Relaxed structures: I4/mmm NbPd3(001) on Fm-3m Au(100)

5 cells of NbPd3(001) on 9 of Au(100), with [2-10] along [011]; the film is strained by +0.1% and +0.1% in the plane and +0.0% along its normal. The learned potential PET-MAD placed the film on the substrate, for up to three pairs of terminations. DFT then relaxed up to 6 Å on each side of the interface, with the rest of the substrate held and the rest of the film rigid, and the same atoms of each slab alone.

The interface (54 Au, 15 Nb and 45 Pd atoms), relaxed in r2SCAN+rVV10:
114
Lattice="8.722 0 0 0 8.722 0 0 0 35.84" pbc="T T F"
Au 1.456 1.448 6.705
Au 4.364 1.448 6.705
Au 7.271 1.448 6.705
Au 1.456 4.355 6.705
Au 4.364 4.355 6.705
Au 7.271 4.355 6.705
Au 1.456 7.262 6.705
Au 4.364 7.262 6.705
Au 7.271 7.262 6.705
Au 0.001 2.9 8.742
Au 2.908 2.9 8.742
Au 5.816 2.9 8.742
Au 0.001 5.807 8.742
Au 2.908 5.807 8.742
Au 5.816 5.807 8.742
Au 0.001 8.715 8.742
Au 2.908 8.715 8.742
Au 5.816 8.715 8.742
Au 1.46 1.457 10.809
Au 4.368 1.457 10.809
Au 7.275 1.457 10.809
Au 1.46 4.364 10.809
Au 4.368 4.364 10.809
Au 7.275 4.364 10.809
Au 1.46 7.271 10.809
Au 4.368 7.271 10.809
Au 7.275 7.271 10.809
Au 2.891 2.949 12.819
Au 5.817 5.772 12.82
Au 0.022 5.862 12.818
Au 2.945 8.696 12.816
Au 0.06 0.09 12.875
Au 5.775 2.825 12.873
Au 8.659 2.943 12.867
Au 2.921 5.822 12.926
Au 5.902 8.693 12.872
Au 4.384 1.268 14.813
Au 1.452 1.655 14.812
Au 7.106 4.311 14.811
Au 7.469 7.316 14.812
Au 4.189 4.162 14.985
Au 1.258 4.561 14.964
Au 4.596 7.085 14.963
Au 1.666 7.482 14.983
Au 7.294 1.457 15.688
Au 2.938 5.822 17.076
Au 0.931 0.532 17.219
Au 4.954 2.386 17.215
Au 2.158 3.089 17.18
Au 8.161 3.803 17.236
Au 5.652 5.085 17.153
Au 0.225 6.557 17.154
Au 6.44 7.838 17.24
Au 3.724 8.553 17.186
Pd 3.829 4.12 19.146
Pd 2.054 7.52 19.148
Pd 5.583 0.665 19.243
Pd 0.302 2.256 19.242
Pd 7.302 5.82 19.215
Nb 2.941 1.461 19.336
Nb 1.204 4.895 19.305
Nb 4.678 6.746 19.307
Nb 6.465 3.224 19.374
Nb 8.14 8.417 19.375
Pd 1.21 0.573 21.25
Pd 2.078 3.208 21.25
Pd 5.553 4.955 21.218
Pd 2.942 5.821 21.228
Pd 0.331 6.686 21.218
Pd 3.807 8.434 21.25
Pd 7.303 1.46 21.273
Pd 4.674 2.347 21.251
Pd 8.194 4.08 21.263
Pd 6.413 7.562 21.263
Nb 5.552 0.59 23.29
Pd 2.942 1.46 23.258
Nb 0.333 2.33 23.29
Pd 6.428 3.213 23.252
Nb 3.817 4.082 23.286
Pd 1.204 4.955 23.255
Nb 7.303 5.821 23.281
Pd 4.68 6.687 23.254
Nb 2.068 7.56 23.286
Pd 8.179 8.429 23.252
Pd 1.198 0.588 25.239
Pd 7.304 1.46 25.238
Pd 4.686 2.332 25.239
Pd 2.071 3.204 25.238
Pd 8.175 4.076 25.239
Pd 5.56 4.949 25.238
Pd 2.942 5.821 25.239
Pd 0.326 6.693 25.238
Pd 6.431 7.565 25.239
Pd 3.815 8.438 25.238
Pd 5.557 0.589 27.244
Pd 0.324 2.333 27.244
Pd 3.813 4.078 27.244
Pd 7.301 5.822 27.244
Pd 2.068 7.566 27.244
Nb 2.946 1.463 27.265
Nb 6.434 3.207 27.265
Nb 1.201 4.951 27.265
Nb 4.69 6.696 27.265
Nb 8.179 8.44 27.265
Pd 1.199 0.589 29.11
Pd 7.304 1.461 29.111
Pd 4.688 2.333 29.11
Pd 2.071 3.205 29.111
Pd 8.177 4.078 29.11
Pd 5.56 4.95 29.111
Pd 2.944 5.822 29.11
Pd 0.327 6.694 29.111
Pd 6.432 7.567 29.11
Pd 3.816 8.438 29.111

The strained slab of I4/mmm NbPd3(001) alone (15 Nb and 45 Pd atoms), relaxed in r2SCAN+rVV10:
60
Lattice="8.722 0 0 0 8.722 0 0 0 23.04" pbc="T T F"
Pd 5.563 0.587 6.602
Pd 0.33 2.331 6.602
Pd 3.819 4.076 6.602
Pd 7.307 5.82 6.602
Pd 2.074 7.565 6.602
Nb 2.95 1.456 6.658
Nb 6.439 3.2 6.658
Nb 1.206 4.945 6.658
Nb 4.694 6.689 6.658
Nb 8.183 8.434 6.658
Pd 1.204 0.585 8.588
Pd 7.309 1.457 8.588
Pd 4.693 2.33 8.588
Pd 2.076 3.202 8.588
Pd 8.182 4.074 8.588
Pd 5.565 4.946 8.588
Pd 2.949 5.819 8.588
Pd 0.332 6.69 8.588
Pd 6.437 7.563 8.588
Pd 3.821 8.435 8.588
Nb 5.565 0.585 10.615
Pd 2.948 1.457 10.596
Nb 0.332 2.329 10.615
Pd 6.437 3.202 10.596
Nb 3.821 4.074 10.615
Pd 1.204 4.946 10.596
Nb 7.309 5.818 10.615
Pd 4.693 6.69 10.596
Nb 2.076 7.562 10.615
Pd 8.181 8.435 10.596
Pd 1.204 0.585 12.572
Pd 7.31 1.457 12.571
Pd 4.692 2.329 12.572
Pd 2.077 3.201 12.571
Pd 8.181 4.073 12.572
Pd 5.566 4.946 12.571
Pd 2.948 5.818 12.572
Pd 0.332 6.69 12.571
Pd 6.437 7.562 12.572
Pd 3.821 8.435 12.571
Pd 5.563 0.586 14.577
Nb 2.951 1.46 14.598
Pd 0.33 2.33 14.577
Nb 6.44 3.204 14.598
Pd 3.819 4.075 14.577
Nb 1.207 4.948 14.598
Pd 7.307 5.819 14.577
Nb 4.696 6.693 14.598
Pd 2.074 7.563 14.577
Nb 8.185 8.437 14.598
Pd 1.205 0.586 16.443
Pd 7.31 1.458 16.443
Pd 4.694 2.33 16.443
Pd 2.077 3.202 16.443
Pd 8.183 4.075 16.443
Pd 5.566 4.947 16.443
Pd 2.95 5.819 16.443
Pd 0.333 6.691 16.443
Pd 6.438 7.564 16.443
Pd 3.821 8.435 16.443

The interface (54 Au, 15 Nb and 45 Pd atoms), relaxed in r2SCAN+rVV10:
114
Lattice="8.722 0 0 0 8.722 0 0 0 35.84" pbc="T T F"
Au 1.456 1.448 6.677
Au 4.364 1.448 6.677
Au 7.271 1.448 6.677
Au 1.456 4.355 6.677
Au 4.364 4.355 6.677
Au 7.271 4.355 6.677
Au 1.456 7.262 6.677
Au 4.364 7.262 6.677
Au 7.271 7.262 6.677
Au 0.001 2.9 8.714
Au 2.908 2.9 8.714
Au 5.816 2.9 8.714
Au 0.001 5.807 8.714
Au 2.908 5.807 8.714
Au 5.816 5.807 8.714
Au 0.001 8.715 8.714
Au 2.908 8.715 8.714
Au 5.816 8.715 8.714
Au 1.46 1.457 10.782
Au 4.368 1.457 10.782
Au 7.275 1.457 10.782
Au 1.46 4.364 10.782
Au 4.368 4.364 10.782
Au 7.275 4.364 10.782
Au 1.46 7.271 10.782
Au 4.368 7.271 10.782
Au 7.275 7.271 10.782
Au 2.861 0.02 12.807
Au 8.656 0.058 12.838
Au 5.804 2.859 12.806
Au 0.024 2.964 12.807
Au 2.966 5.801 12.807
Au 5.893 5.765 12.836
Au 0.06 5.891 12.836
Au 5.767 8.653 12.837
Au 2.914 2.91 12.929
Au 7.092 1.378 14.784
Au 7.456 4.448 14.784
Au 4.449 7.088 14.784
Au 1.379 7.453 14.784
Au 4.144 1.226 14.967
Au 1.23 1.678 14.967
Au 4.596 4.14 14.967
Au 1.682 4.592 14.967
Au 7.272 7.27 15.845
Au 2.187 0.156 17.057
Au 5.664 2.184 17.057
Au 2.912 2.909 17.082
Au 0.158 3.633 17.055
Au 3.635 5.662 17.055
Au 8.198 0.901 17.194
Au 6.346 4.915 17.194
Au 0.904 6.344 17.194
Au 4.917 8.195 17.195
Pd 3.815 1.179 19.198
Pd 1.182 2.004 19.197
Pd 7.272 2.909 19.233
Pd 4.64 3.812 19.198
Pd 2.007 4.637 19.197
Pd 2.911 7.269 19.233
Pd 6.435 0.298 19.265
Pd 8.109 5.519 19.265
Pd 5.521 6.432 19.265
Pd 0.301 8.106 19.265
Nb 2.049 0.293 21.126
Pd 8.167 1.174 21.126
Nb 5.526 2.046 21.126
Pd 2.911 2.908 21.099
Nb 0.296 3.771 21.126
Pd 6.377 4.643 21.126
Nb 3.773 5.523 21.126
Pd 1.176 6.374 21.126
Nb 7.272 7.269 21.143
Pd 4.646 8.164 21.126
Pd 6.402 0.296 23.146
Pd 3.783 1.168 23.148
Pd 1.171 2.037 23.148
Pd 7.272 2.909 23.148
Pd 4.651 3.78 23.148
Pd 2.04 4.649 23.148
Pd 8.142 5.52 23.146
Pd 5.523 6.399 23.146
Pd 2.911 7.269 23.148
Pd 0.299 8.14 23.146
Pd 2.041 0.292 25.135
Nb 8.142 1.163 25.099
Pd 5.53 2.036 25.135
Nb 2.909 2.908 25.099
Pd 0.297 3.781 25.135
Nb 6.398 4.652 25.099
Pd 3.786 5.525 25.135
Nb 1.165 6.397 25.099
Pd 7.274 7.27 25.135
Nb 4.653 8.141 25.099
Pd 6.403 0.291 27.136
Pd 3.786 1.164 27.134
Pd 1.169 2.035 27.136
Pd 7.275 2.908 27.134
Pd 4.658 3.78 27.136
Pd 2.042 4.653 27.134
Pd 8.147 5.524 27.136
Pd 5.531 6.397 27.134
Pd 2.914 7.269 27.136
Pd 0.297 8.142 27.134
Nb 2.043 0.291 29.047
Nb 5.532 2.035 29.047
Nb 0.299 3.78 29.047
Nb 3.788 5.524 29.047
Nb 7.276 7.269 29.047
Pd 8.144 1.166 29.11
Pd 2.911 2.91 29.11
Pd 6.4 4.655 29.11
Pd 1.167 6.399 29.11
Pd 4.655 8.144 29.11

The strained slab of I4/mmm NbPd3(001) alone (15 Nb and 45 Pd atoms), relaxed in r2SCAN+rVV10:
60
Lattice="8.722 0 0 0 8.722 0 0 0 23.04" pbc="T T F"
Pd 6.401 0.291 6.605
Pd 3.784 1.163 6.605
Pd 1.167 2.035 6.605
Pd 7.273 2.907 6.605
Pd 4.656 3.78 6.605
Pd 2.039 4.652 6.605
Pd 8.145 5.524 6.605
Pd 5.528 6.396 6.605
Pd 2.912 7.268 6.605
Pd 0.295 8.14 6.605
Pd 8.145 1.163 8.448
Pd 2.912 2.907 8.448
Pd 6.4 4.652 8.448
Pd 1.167 6.396 8.448
Pd 4.656 8.141 8.448
Nb 2.04 0.291 8.463
Nb 5.529 2.035 8.463
Nb 0.295 3.779 8.463
Nb 3.784 5.524 8.463
Nb 7.273 7.268 8.463
Pd 6.4 0.29 10.482
Pd 3.784 1.163 10.482
Pd 1.167 2.035 10.482
Pd 7.273 2.907 10.482
Pd 4.656 3.779 10.482
Pd 2.039 4.652 10.482
Pd 8.145 5.524 10.482
Pd 5.528 6.396 10.482
Pd 2.912 7.268 10.482
Pd 0.295 8.14 10.482
Nb 8.143 1.162 12.431
Nb 2.909 2.906 12.431
Nb 6.398 4.651 12.431
Nb 1.165 6.395 12.431
Nb 4.654 8.14 12.431
Pd 2.042 0.291 12.467
Pd 5.53 2.035 12.467
Pd 0.297 3.779 12.467
Pd 3.786 5.524 12.467
Pd 7.275 7.268 12.467
Pd 6.403 0.29 14.468
Pd 3.787 1.163 14.467
Pd 1.17 2.034 14.468
Pd 7.276 2.907 14.467
Pd 4.659 3.779 14.468
Pd 2.042 4.651 14.467
Pd 8.148 5.523 14.468
Pd 5.531 6.396 14.467
Pd 2.914 7.267 14.468
Pd 0.298 8.14 14.467
Nb 2.043 0.289 16.379
Pd 8.145 1.165 16.442
Nb 5.532 2.034 16.379
Pd 2.911 2.909 16.442
Nb 0.299 3.778 16.379
Pd 6.4 4.653 16.442
Nb 3.788 5.523 16.379
Pd 1.167 6.398 16.442
Nb 7.277 7.267 16.379
Pd 4.656 8.142 16.442
